Relaxed structures from a DFT study of Si on Mo's site in free-standing monolayer 2H-MoTe2

They can include metastable forms and reference structures, such as a clean host or a free molecule. Learned potentials proposed many of the starting structures, and made any amorphous part.

A slab (Mo80SiTe162, charge +1, net moment 3 μB), relaxed in r2SCAN+rVV10:
243
Lattice="31.8562 0 0 -15.9281 27.5883 0 0 0 20" pbc="T T F"
Te 14.169 2.049 8.206
Te 17.698 2.047 8.207
Te 21.225 2.046 8.203
Te 24.758 2.035 8.214
Te 28.296 2.039 8.221
Te -0.045 2.136 8.233
Te 3.611 2.085 8.17
Te 7.12 2.058 8.213
Te 10.643 2.053 8.206
Te 1.806 5.132 8.194
Te 5.343 5.137 8.212
Te 8.876 5.124 8.205
Te 12.405 5.118 8.207
Te 15.936 5.115 8.207
Te 19.468 5.113 8.207
Te 23.004 5.112 8.21
Te 26.543 5.118 8.212
Te -1.777 5.169 8.163
Te -3.546 8.189 8.209
Te 0.014 8.175 8.226
Te 3.561 8.191 8.2
Te 7.1 8.19 8.206
Te 10.635 8.184 8.207
Te 14.169 8.181 8.206
Te 17.703 8.179 8.207
Te 21.238 8.178 8.207
Te 24.772 8.18 8.206
Te -5.311 11.245 8.208
Te -1.767 11.241 8.207
Te 1.775 11.243 8.206
Te 5.318 11.246 8.209
Te 8.859 11.246 8.206
Te 12.398 11.244 8.207
Te 15.935 11.242 8.207
Te 19.471 11.241 8.206
Te 23.007 11.242 8.208
Te -7.079 14.305 8.205
Te -3.541 14.304 8.208
Te -0.001 14.303 8.209
Te 3.539 14.304 8.207
Te 7.079 14.303 8.206
Te 10.622 14.303 8.207
Te 14.163 14.303 8.207
Te 17.701 14.304 8.207
Te 21.239 14.304 8.208
Te -8.845 17.367 8.208
Te -5.311 17.37 8.208
Te -1.773 17.368 8.207
Te 1.764 17.366 8.207
Te 5.302 17.363 8.207
Te 8.839 17.359 8.207
Te 12.384 17.359 8.203
Te 15.929 17.366 8.21
Te 19.472 17.364 8.201
Te -10.61 20.423 8.208
Te -7.077 20.437 8.203
Te -3.542 20.436 8.209
Te -0.007 20.433 8.207
Te 3.528 20.429 8.208
Te 7.06 20.422 8.202
Te 10.596 20.408 8.203
Te 14.142 20.423 8.213
Te 17.704 20.427 8.21
Te 12.312 23.45 8.151
Te -12.339 23.465 8.162
Te -8.842 23.513 8.227
Te -5.304 23.504 8.207
Te -1.771 23.501 8.207
Te 1.76 23.498 8.207
Te 5.288 23.491 8.202
Te 8.818 23.484 8.223
Te 15.913 23.486 8.22
Te -14.099 26.481 8.229
Te 10.537 26.527 8.152
Te -10.58 26.587 8.194
Te -7.054 26.576 8.201
Te -3.53 26.57 8.209
Te -0.002 26.568 8.206
Te 3.525 26.564 8.207
Te 7.043 26.561 8.203
Te 14.075 26.519 8.372
Mo 7.112 0.004 10.004
Mo 10.632 0.01 10.003
Mo 14.164 0.006 10.003
Mo 17.691 0.002 10.003
Mo 21.218 0.005 10.002
Mo 3.648 0.07 10.006
Si 1.026 0.591 10.011
Mo 1.884 3.124 10.006
Mo 5.344 3.086 10.004
Mo 8.882 3.083 10.004
Mo 12.405 3.074 10.003
Mo 15.934 3.072 10.003
Mo 19.466 3.07 10.003
Mo 22.992 3.062 10.003
Mo 26.528 3.072 10.003
Mo -1.837 3.207 10.006
Mo -3.524 6.142 10.004
Mo 0.008 6.101 10.004
Mo 10.637 6.141 10.003
Mo 14.171 6.139 10.003
Mo 17.703 6.136 10.003
Mo 21.236 6.135 10.003
Mo 24.777 6.142 10.003
Mo 3.561 6.158 10.003
Mo 7.111 6.15 10.003
Mo -1.772 9.202 10.003
Mo 1.796 9.202 10.003
Mo 5.325 9.202 10.003
Mo 8.865 9.207 10.003
Mo 12.402 9.203 10.003
Mo 15.936 9.201 10.003
Mo 19.472 9.2 10.003
Mo 23.008 9.198 10.003
Mo 26.539 9.202 10.003
Mo -7.08 12.265 10.003
Mo -3.536 12.26 10.003
Mo 0.002 12.257 10.003
Mo 3.543 12.263 10.003
Mo 7.088 12.264 10.003
Mo 10.627 12.263 10.003
Mo 14.165 12.263 10.003
Mo 17.703 12.263 10.003
Mo 21.238 12.262 10.003
Mo -8.846 15.325 10.003
Mo -5.312 15.325 10.003
Mo -1.772 15.325 10.003
Mo 1.769 15.323 10.003
Mo 5.309 15.322 10.003
Mo 8.847 15.319 10.003
Mo 12.391 15.323 10.003
Mo 15.931 15.324 10.003
Mo 19.47 15.327 10.003
Mo -7.079 18.396 10.003
Mo -3.542 18.391 10.003
Mo -0.005 18.389 10.003
Mo 3.533 18.385 10.002
Mo 7.069 18.385 10.002
Mo 10.613 18.373 10.002
Mo 14.148 18.381 10.002
Mo 17.708 18.386 10.003
Mo 21.237 18.381 10.003
Mo 8.83 21.426 10.002
Mo 15.925 21.437 10.001
Mo -12.371 21.465 10.003
Mo -8.846 21.452 10.003
Mo -5.314 21.46 10.003
Mo -1.773 21.459 10.003
Mo 1.761 21.455 10.002
Mo 5.299 21.451 10.002
Mo 12.349 21.45 10.001
Mo -14.069 24.396 10.003
Mo 14.034 24.361 9.998
Mo -10.641 24.546 10.004
Mo -7.061 24.543 10.004
Mo -3.537 24.525 10.003
Mo -0.005 24.525 10.003
Mo 3.528 24.517 10.002
Mo 7.042 24.522 10.002
Mo 10.615 24.521 10
Mo 8.823 27.558 10.002
Mo 12.187 27.563 9.999
Te 14.086 26.524 11.614
Te 14.17 2.049 11.8
Te 17.698 2.047 11.798
Te 21.225 2.046 11.801
Te 24.758 2.034 11.791
Te 28.295 2.036 11.785
Te -0.043 2.144 11.785
Te 3.613 2.086 11.841
Te 7.121 2.058 11.796
Te 10.643 2.053 11.801
Te 1.807 5.134 11.815
Te 5.343 5.138 11.796
Te 8.876 5.125 11.802
Te 12.406 5.118 11.799
Te 15.936 5.115 11.799
Te 19.469 5.113 11.799
Te 23.004 5.111 11.795
Te 26.543 5.118 11.795
Te -1.777 5.171 11.846
Te -3.547 8.189 11.798
Te 0.014 8.176 11.781
Te 3.561 8.192 11.806
Te 7.1 8.191 11.8
Te 10.635 8.185 11.799
Te 14.17 8.181 11.8
Te 17.703 8.179 11.799
Te 21.238 8.178 11.798
Te 24.772 8.18 11.8
Te -5.311 11.245 11.798
Te -1.768 11.241 11.799
Te 1.775 11.244 11.799
Te 5.318 11.247 11.797
Te 8.859 11.247 11.8
Te 12.398 11.244 11.799
Te 15.935 11.242 11.799
Te 19.471 11.241 11.799
Te 23.007 11.242 11.798
Te -7.079 14.305 11.8
Te -3.541 14.304 11.797
Te -0.001 14.303 11.796
Te 3.539 14.304 11.799
Te 7.079 14.303 11.8
Te 10.622 14.303 11.798
Te 14.163 14.304 11.799
Te 17.701 14.304 11.798
Te 21.239 14.304 11.798
Te -8.845 17.366 11.798
Te -5.311 17.37 11.797
Te -1.773 17.368 11.798
Te 1.764 17.366 11.798
Te 5.302 17.363 11.798
Te 8.839 17.359 11.797
Te 12.384 17.359 11.801
Te 15.929 17.367 11.795
Te 19.471 17.364 11.804
Te -10.61 20.422 11.797
Te -7.077 20.437 11.803
Te -3.542 20.436 11.796
Te -0.007 20.433 11.798
Te 3.528 20.429 11.796
Te 7.06 20.423 11.802
Te 10.596 20.408 11.8
Te 14.141 20.424 11.79
Te 17.703 20.428 11.794
Te -12.34 23.464 11.845
Te -8.842 23.513 11.781
Te -5.303 23.503 11.8
Te -1.771 23.501 11.799
Te 1.76 23.498 11.798
Te 5.289 23.491 11.802
Te 8.819 23.484 11.779
Te 12.314 23.452 11.848
Te 15.91 23.486 11.782
Te -14.095 26.478 11.785
Te 10.54 26.526 11.849
Te -10.579 26.586 11.816
Te -7.053 26.576 11.807
Te -3.529 26.57 11.797
Te -0.001 26.568 11.8
Te 3.525 26.564 11.797
Te 7.044 26.56 11.8

A slab (Mo35SiTe72, net moment 2 μB), relaxed in r2SCAN+rVV10:
108
Lattice="21.2375 0 0 -10.6187 18.3922 0 0 0 20" pbc="T T F"
Te 10.63 2.048 8.202
Te 14.155 2.035 8.214
Te 17.685 2.038 8.213
Te -0.042 2.139 8.227
Te 3.597 2.077 8.189
Te 7.109 2.052 8.208
Te 1.8 5.14 8.177
Te 5.332 5.131 8.208
Te 8.866 5.119 8.206
Te 12.401 5.114 8.208
Te 15.937 5.116 8.212
Te -1.773 5.168 8.166
Te -3.539 8.188 8.2
Te 0.007 8.175 8.221
Te 3.547 8.183 8.2
Te 7.089 8.181 8.202
Te 10.629 8.182 8.208
Te 14.165 8.178 8.201
Te -5.297 11.233 8.201
Te -1.769 11.24 8.201
Te 1.76 11.237 8.199
Te 5.292 11.224 8.199
Te 8.84 11.241 8.214
Te 12.399 11.244 8.212
Te -7.029 14.272 8.166
Te -3.536 14.311 8.221
Te -0.008 14.298 8.199
Te 3.517 14.292 8.216
Te 7.018 14.264 8.163
Te 10.607 14.297 8.214
Te -8.786 17.287 8.226
Te 5.243 17.338 8.164
Te -5.267 17.381 8.178
Te -1.758 17.372 8.2
Te 1.748 17.363 8.199
Te 8.8 17.342 8.371
Mo 3.662 0.024 10.002
Mo 10.616 0.006 10.001
Si 1.055 0.608 10.003
Mo 5.345 3.086 10.001
Mo 8.872 3.074 10.001
Mo 12.39 3.067 10.001
Mo 15.924 3.069 10
Mo -1.835 3.198 10.001
Mo 1.852 3.159 10.002
Mo 0.018 6.109 10.001
Mo 3.548 6.15 10.001
Mo 7.098 6.146 10.001
Mo 10.632 6.138 10.001
Mo 14.168 6.143 10.001
Mo -3.518 6.158 10.001
Mo -5.305 9.198 10.001
Mo -1.774 9.205 10.001
Mo 1.782 9.203 10.001
Mo 5.313 9.191 10.001
Mo 8.851 9.196 10.001
Mo 12.404 9.199 10.001
Mo 3.525 12.24 10
Mo -7.045 12.266 10.001
Mo -3.534 12.254 10.001
Mo -0.005 12.258 10.001
Mo 7.039 12.253 10
Mo 10.62 12.256 10.001
Mo -8.766 15.204 10.001
Mo 8.75 15.196 10
Mo -1.757 15.334 10.001
Mo 1.744 15.325 10
Mo 5.298 15.32 10
Mo -5.319 15.353 10.001
Mo -3.518 18.39 10.001
Mo 3.512 18.361 10
Mo 6.916 18.372 9.999
Te 8.803 17.344 11.625
Te 10.63 2.048 11.8
Te 14.155 2.035 11.787
Te 17.685 2.037 11.787
Te -0.042 2.14 11.778
Te 3.597 2.077 11.815
Te 7.11 2.052 11.794
Te 1.8 5.141 11.825
Te 5.332 5.131 11.794
Te 8.866 5.119 11.796
Te 12.401 5.113 11.794
Te 15.937 5.116 11.789
Te -1.774 5.168 11.836
Te -3.539 8.188 11.801
Te 0.007 8.175 11.78
Te 3.547 8.183 11.801
Te 7.089 8.182 11.8
Te 10.629 8.183 11.794
Te 14.165 8.178 11.8
Te -5.297 11.233 11.801
Te -1.768 11.24 11.801
Te 1.76 11.237 11.802
Te 5.292 11.225 11.802
Te 8.84 11.242 11.787
Te 12.399 11.244 11.789
Te -7.029 14.272 11.837
Te -3.535 14.311 11.781
Te -0.007 14.298 11.802
Te 3.518 14.292 11.784
Te 7.018 14.264 11.836
Te 10.606 14.297 11.787
Te -8.785 17.286 11.779
Te 5.243 17.338 11.836
Te -5.266 17.38 11.826
Te -1.758 17.372 11.802
Te 1.748 17.363 11.802

A slab (Mo35SiTe72, net moment 2 μB), relaxed in rev-vdW-DF2:
108
Lattice="21.2289 0 0 -10.6145 18.3848 0 0 0 20" pbc="T T F"
Te 7.014 14.234 8.039
Te 5.22 17.342 8.039
Te 8.691 17.274 7.98
Te 17.706 2.102 8.144
Te 3.508 14.282 8.142
Te 10.673 14.284 8.147
Te 7.055 2.043 8.227
Te 10.597 2.046 8.177
Te 14.142 2.048 8.154
Te 5.297 5.087 8.227
Te 8.837 5.102 8.186
Te 12.381 5.111 8.174
Te 15.928 5.134 8.175
Te -1.762 5.161 8.179
Te -3.533 8.186 8.182
Te 0.008 8.16 8.214
Te 3.533 8.151 8.19
Te 7.07 8.154 8.177
Te 10.616 8.167 8.175
Te 14.157 8.173 8.17
Te -5.292 11.231 8.182
Te -1.769 11.235 8.181
Te 1.756 11.221 8.17
Te 5.292 11.206 8.152
Te 8.844 11.224 8.154
Te 12.41 11.227 8.175
Te -7.026 14.278 8.179
Te -3.544 14.312 8.214
Te -0.019 14.295 8.17
Te -1.789 17.368 8.19
Te 1.737 17.365 8.151
Te 3.518 2.031 8.269
Te 1.767 5.062 8.251
Te -5.346 17.384 8.252
Te -0.075 2.021 8.374
Te -8.902 17.309 8.373
Mo 8.772 15.231 9.826
Mo 6.964 18.367 9.825
Mo 7.057 12.267 9.942
Mo 5.323 15.329 9.897
Mo 3.537 18.363 9.942
Mo 10.61 0.002 9.986
Mo 8.849 3.07 10.007
Mo 12.379 3.059 9.974
Mo 15.913 3.071 9.957
Mo -1.836 3.208 10.047
Mo -0.009 6.122 10.04
Mo 3.54 6.142 10.03
Mo 7.083 6.129 10.007
Mo 10.612 6.126 9.987
Mo 14.152 6.137 9.983
Mo -3.529 6.157 9.998
Mo -1.771 9.205 10.002
Mo 1.782 9.199 10.002
Mo 5.307 9.187 9.986
Mo 8.838 9.191 9.974
Mo 12.391 9.189 9.984
Mo 15.92 9.191 9.991
Mo -7.048 12.25 9.998
Mo -3.528 12.249 10.002
Mo 3.535 12.245 9.961
Mo 10.616 12.245 9.958
Mo 0.001 12.257 9.987
Mo -8.753 15.193 10.048
Mo -5.317 15.315 10.04
Mo -1.758 15.329 10.002
Mo 1.758 15.325 9.961
Mo -3.524 18.38 10.03
Mo 3.588 0.036 10.126
Mo 1.826 3.089 10.126
Mo 5.302 3.06 10.062
Si 0.761 0.439 10.342
Te 9.083 17.5 11.291
Te 17.664 1.982 11.738
Te 3.564 14.314 11.736
Te 7.078 14.34 11.738
Te 10.548 14.307 11.737
Te 5.344 17.345 11.736
Te 7.106 2.044 11.839
Te 10.629 2.041 11.801
Te 14.156 2.023 11.763
Te 5.324 5.132 11.838
Te 8.857 5.114 11.814
Te 12.387 5.101 11.788
Te 15.916 5.098 11.785
Te -3.546 8.192 11.81
Te 0.006 8.199 11.815
Te 3.55 8.197 11.823
Te 7.082 8.185 11.801
Te 10.611 8.177 11.788
Te 14.149 8.169 11.801
Te -5.293 11.217 11.81
Te -1.756 11.243 11.813
Te 8.83 11.248 11.763
Te 12.373 11.234 11.786
Te 1.782 11.253 11.797
Te 5.314 11.252 11.774
Te -3.511 14.29 11.816
Te 0.022 14.301 11.796
Te -1.74 17.361 11.823
Te 1.788 17.361 11.775
Te 3.58 2.067 11.947
Te -1.807 5.198 11.879
Te 1.788 5.162 11.878
Te -7.016 14.22 11.88
Te -5.249 17.353 11.878
Te -0.063 2.281 12.018
Te -8.67 17.188 12.02

A slab (Mo80SiTe162, net moment 2 μB), relaxed in r2SCAN+rVV10:
243
Lattice="31.8562 0 0 -15.9281 27.5883 0 0 0 20" pbc="T T F"
Te 13.985 26.467 7.981
Te 12.315 23.43 8.06
Te 10.521 26.538 8.06
Te 10.611 2.045 8.238
Te 14.152 2.045 8.216
Te 17.691 2.045 8.202
Te 21.226 2.047 8.185
Te 24.769 2.049 8.173
Te 28.34 2.1 8.181
Te 8.844 5.106 8.241
Te 12.384 5.109 8.223
Te 15.924 5.11 8.208
Te 19.464 5.112 8.197
Te 23.008 5.117 8.194
Te 26.556 5.14 8.2
Te -1.758 5.17 8.212
Te -3.538 8.198 8.219
Te 3.542 8.164 8.243
Te 7.077 8.167 8.238
Te 10.616 8.17 8.223
Te 14.156 8.173 8.209
Te 17.696 8.175 8.202
Te 21.236 8.178 8.199
Te 24.777 8.186 8.199
Te -1.763 11.242 8.218
Te 1.773 11.236 8.229
Te 5.308 11.233 8.226
Te 8.847 11.234 8.216
Te 12.387 11.236 8.208
Te 15.928 11.238 8.202
Te 19.468 11.24 8.2
Te 23.009 11.244 8.203
Te -5.307 11.251 8.208
Te -7.075 14.308 8.204
Te -3.536 14.307 8.212
Te 0.001 14.303 8.216
Te 3.538 14.3 8.213
Te 7.075 14.297 8.208
Te 10.616 14.298 8.202
Te 14.159 14.3 8.197
Te 17.701 14.302 8.199
Te 21.242 14.304 8.203
Te -8.838 17.367 8.208
Te -5.306 17.372 8.212
Te -1.77 17.37 8.21
Te 1.765 17.366 8.208
Te 5.302 17.362 8.201
Te 8.84 17.358 8.194
Te 12.386 17.359 8.185
Te 15.936 17.367 8.194
Te 19.478 17.364 8.2
Te -10.597 20.426 8.219
Te -7.074 20.44 8.219
Te -3.541 20.438 8.216
Te -0.006 20.434 8.208
Te 3.529 20.429 8.197
Te 7.061 20.421 8.18
Te 10.6 20.407 8.166
Te 14.159 20.426 8.173
Te 17.729 20.428 8.2
Te -12.329 23.481 8.212
Te -5.311 23.506 8.229
Te -1.775 23.502 8.213
Te 1.759 23.499 8.201
Te 5.287 23.492 8.18
Te 8.81 23.478 8.156
Te 15.989 23.494 8.182
Te -7.087 26.574 8.243
Te -3.546 26.569 8.226
Te -0.009 26.567 8.208
Te 3.524 26.565 8.194
Te 7.045 26.565 8.166
Te 3.534 2.04 8.304
Te 7.067 2.047 8.277
Te 1.775 5.067 8.3
Te 5.306 5.096 8.277
Te 0.015 8.169 8.257
Te -8.846 23.516 8.257
Te -10.652 26.592 8.3
Te -0.067 2.017 8.411
Te -14.214 26.522 8.411
Mo 14.064 24.441 9.829
Mo 12.27 27.548 9.828
Mo 12.365 21.461 9.946
Mo 10.618 24.522 9.901
Mo 8.84 27.566 9.946
Mo 10.622 0 10.031
Mo 14.16 0.002 10.011
Mo 17.694 0 9.996
Mo 21.228 0.003 9.979
Mo 8.858 3.073 10.046
Mo 12.393 3.067 10.019
Mo 15.928 3.067 10.003
Mo 19.467 3.067 9.989
Mo 23.001 3.06 9.975
Mo 26.532 3.076 9.966
Mo 7.09 6.135 10.046
Mo 10.621 6.132 10.024
Mo 14.161 6.133 10.007
Mo 17.698 6.131 9.996
Mo 21.235 6.133 9.989
Mo 24.777 6.143 9.992
Mo -3.534 6.161 10.016
Mo -5.32 9.211 10.004
Mo -1.773 9.213 10.024
Mo 1.785 9.205 10.037
Mo 5.31 9.199 10.031
Mo 8.853 9.199 10.019
Mo 12.392 9.197 10.007
Mo 15.929 9.196 9.999
Mo 19.467 9.197 9.995
Mo 23.006 9.199 9.995
Mo -7.079 12.268 10
Mo -3.538 12.266 10.008
Mo 0 12.265 10.017
Mo 3.541 12.267 10.017
Mo 7.082 12.262 10.011
Mo 10.62 12.261 10.003
Mo 14.159 12.262 9.996
Mo 17.699 12.261 9.995
Mo 21.237 12.261 9.996
Mo -8.843 15.323 10
Mo -5.309 15.327 10.004
Mo -1.769 15.33 10.007
Mo 1.771 15.328 10.007
Mo 5.309 15.326 10.003
Mo 8.847 15.324 9.996
Mo 12.389 15.325 9.989
Mo 15.929 15.324 9.99
Mo 19.469 15.324 9.995
Mo -10.611 18.375 10.004
Mo -7.074 18.391 10.008
Mo -3.536 18.392 10.007
Mo 0 18.392 10.004
Mo 3.537 18.39 9.997
Mo 7.073 18.39 9.988
Mo 10.616 18.383 9.979
Mo 14.151 18.389 9.975
Mo 17.708 18.386 9.992
Mo -12.36 21.447 10.016
Mo -8.836 21.447 10.024
Mo 8.839 21.44 9.96
Mo 15.93 21.44 9.966
Mo -5.306 21.456 10.017
Mo -1.768 21.458 10.007
Mo 1.767 21.457 9.997
Mo 5.305 21.455 9.982
Mo -7.064 24.532 10.037
Mo -3.534 24.521 10.017
Mo -0.001 24.522 10.003
Mo 3.535 24.519 9.988
Mo 7.059 24.523 9.96
Mo 5.308 3.064 10.093
Mo -1.82 3.221 10.066
Mo -0.011 6.129 10.065
Mo 3.547 6.149 10.064
Mo -14.048 24.402 10.067
Mo -10.625 24.514 10.065
Mo -8.83 27.585 10.064
Mo 3.585 0.051 10.15
Mo 1.837 3.079 10.15
Si 0.743 0.429 10.353
Te 14.379 26.694 11.298
Te 28.29 1.975 11.72
Te 8.86 23.508 11.724
Te 12.377 23.534 11.726
Te 15.855 23.513 11.72
Te 10.642 26.54 11.725
Te 10.638 2.045 11.825
Te 14.169 2.045 11.806
Te 17.704 2.044 11.79
Te 21.24 2.041 11.778
Te 24.775 2.022 11.753
Te 8.866 5.119 11.835
Te 12.4 5.113 11.811
Te 15.935 5.111 11.796
Te 19.471 5.108 11.786
Te 23.006 5.101 11.776
Te 26.535 5.1 11.783
Te -3.56 8.204 11.809
Te 0 8.204 11.827
Te 3.55 8.201 11.845
Te 7.09 8.19 11.825
Te 10.628 8.182 11.81
Te 14.165 8.178 11.8
Te 17.701 8.175 11.791
Te 21.236 8.173 11.787
Te 24.769 8.177 11.794
Te 8.855 11.249 11.806
Te 12.394 11.245 11.796
Te 15.93 11.242 11.791
Te 19.467 11.239 11.79
Te 23.005 11.241 11.791
Te -5.316 11.251 11.799
Te -1.773 11.256 11.814
Te 1.772 11.258 11.819
Te 5.315 11.253 11.813
Te -7.079 14.305 11.798
Te -3.54 14.31 11.801
Te 0.001 14.314 11.805
Te 3.542 14.315 11.805
Te 7.082 14.312 11.798
Te 10.622 14.311 11.79
Te 14.159 14.308 11.786
Te 17.696 14.305 11.788
Te 21.237 14.302 11.791
Te -8.842 17.359 11.799
Te -5.305 17.367 11.801
Te -1.767 17.372 11.802
Te 1.772 17.375 11.797
Te 5.311 17.375 11.791
Te 8.849 17.375 11.781
Te 12.388 17.374 11.778
Te 15.921 17.374 11.776
Te 19.466 17.362 11.794
Te -10.603 20.403 11.809
Te -7.067 20.424 11.814
Te -3.532 20.432 11.805
Te 0.005 20.436 11.797
Te 3.543 20.438 11.786
Te 7.081 20.44 11.774
Te 10.617 20.442 11.758
Te 14.139 20.445 11.753
Te 17.685 20.43 11.783
Te -8.823 23.486 11.828
Te -5.292 23.494 11.818
Te -1.76 23.499 11.805
Te 1.775 23.5 11.791
Te 5.314 23.5 11.774
Te -7.051 26.562 11.845
Te -3.525 26.565 11.813
Te 0.007 26.566 11.798
Te 3.543 26.565 11.781
Te 7.083 26.562 11.758
Te 7.112 2.046 11.858
Te 5.327 5.136 11.858
Te -1.812 5.204 11.888
Te 1.787 5.159 11.884
Te -12.327 23.417 11.888
Te -10.567 26.556 11.885
Te 3.588 2.071 11.962
Te -0.059 2.265 12.019
Te -13.996 26.404 12.019

A slab (Mo35SiTe72, charge -1, net moment 1 μB), relaxed in rev-vdW-DF2:
108
Lattice="21.2289 0 0 -10.6145 18.3848 0 0 0 20" pbc="T T F"
Te 8.714 17.287 7.995
Te 17.699 2.105 8.148
Te 7.033 14.247 8.076
Te 10.672 14.274 8.148
Te 5.24 17.352 8.076
Te 7.053 2.039 8.233
Te 10.598 2.043 8.191
Te 14.142 2.046 8.171
Te 1.766 5.085 8.235
Te 5.292 5.088 8.233
Te 8.835 5.101 8.202
Te 12.38 5.11 8.186
Te 15.929 5.129 8.193
Te -1.764 5.154 8.201
Te -3.533 8.19 8.184
Te 0.004 8.165 8.22
Te 3.531 8.157 8.202
Te 7.068 8.157 8.191
Te 10.616 8.167 8.186
Te 14.158 8.174 8.188
Te -5.289 11.23 8.184
Te -1.767 11.236 8.191
Te 1.758 11.225 8.179
Te 5.29 11.212 8.161
Te 8.843 11.224 8.171
Te 12.406 11.23 8.193
Te -7.033 14.28 8.202
Te -3.542 14.306 8.22
Te -0.015 14.295 8.179
Te 3.514 14.285 8.154
Te -5.328 17.372 8.235
Te -1.785 17.364 8.202
Te 1.74 17.36 8.161
Te 3.51 2.027 8.289
Te -0.072 2.043 8.361
Te -8.882 17.301 8.361
Mo 17.614 0.013 9.849
Mo 8.819 15.247 9.85
Mo 5.315 15.325 9.916
Mo 8.845 3.062 10.016
Mo 12.377 3.063 9.987
Mo 15.918 3.062 9.973
Mo 0.004 6.131 10.044
Mo 3.533 6.142 10.036
Mo 7.074 6.129 10.016
Mo 10.612 6.127 9.999
Mo 14.149 6.134 9.996
Mo -3.531 6.175 10.007
Mo -5.3 9.197 10
Mo -1.775 9.205 10.009
Mo 1.776 9.204 10.01
Mo 5.304 9.195 9.997
Mo 8.841 9.187 9.987
Mo 12.387 9.187 9.996
Mo -7.032 12.239 10.007
Mo -3.53 12.245 10.009
Mo 3.534 12.247 9.973
Mo 0.003 12.258 9.996
Mo 7.048 12.257 9.957
Mo 10.611 12.254 9.974
Mo -5.303 15.323 10.044
Mo -1.756 15.32 10.01
Mo 1.758 15.322 9.973
Mo -3.529 18.374 10.036
Mo 0 18.381 9.997
Mo 3.524 18.36 9.957
Mo 1.796 3.137 10.114
Mo 5.306 3.064 10.064
Mo 19.369 3.184 10.055
Mo 12.441 15.182 10.055
Mo -7.001 18.372 10.115
Si 0.797 0.46 10.292
Te 9.127 17.526 11.284
Te 7.091 14.342 11.737
Te 5.352 17.354 11.737
Te 7.097 2.039 11.845
Te 10.627 2.037 11.809
Te 14.154 2.021 11.773
Te 17.659 1.985 11.774
Te 5.315 5.127 11.845
Te 8.851 5.11 11.818
Te 12.386 5.101 11.802
Te 15.92 5.099 11.791
Te -3.544 8.196 11.824
Te 0.002 8.201 11.822
Te 3.546 8.199 11.826
Te 7.078 8.185 11.809
Te 10.611 8.176 11.802
Te 14.152 8.171 11.806
Te -5.289 11.217 11.824
Te -1.756 11.243 11.818
Te 8.828 11.247 11.773
Te 12.376 11.238 11.791
Te 1.78 11.254 11.806
Te 5.309 11.255 11.79
Te -3.511 14.286 11.822
Te 0.022 14.299 11.806
Te 3.563 14.314 11.752
Te 10.549 14.3 11.774
Te -1.741 17.357 11.826
Te 1.787 17.355 11.79
Te 3.557 2.054 11.912
Te -1.807 5.192 11.87
Te 1.784 5.172 11.893
Te -7.021 14.224 11.87
Te -5.244 17.344 11.892
Te -0.061 2.277 12.004
Te -8.673 17.193 12.005
